Relaxed crystal structures

CuIn2PSe2 (I-4m2), relaxed in HSE06:
{"group": "I-4m2", "cell": {"a": 4.155, "c": 17.493}, "sites": [["Cu", "2a", 0, 0, 0], ["In", "4e", 0, 0, 0.3343], ["P", "2c", 0, 0.5, 0.25], ["Se", "4f", 0, 0.5, 0.5749]]}
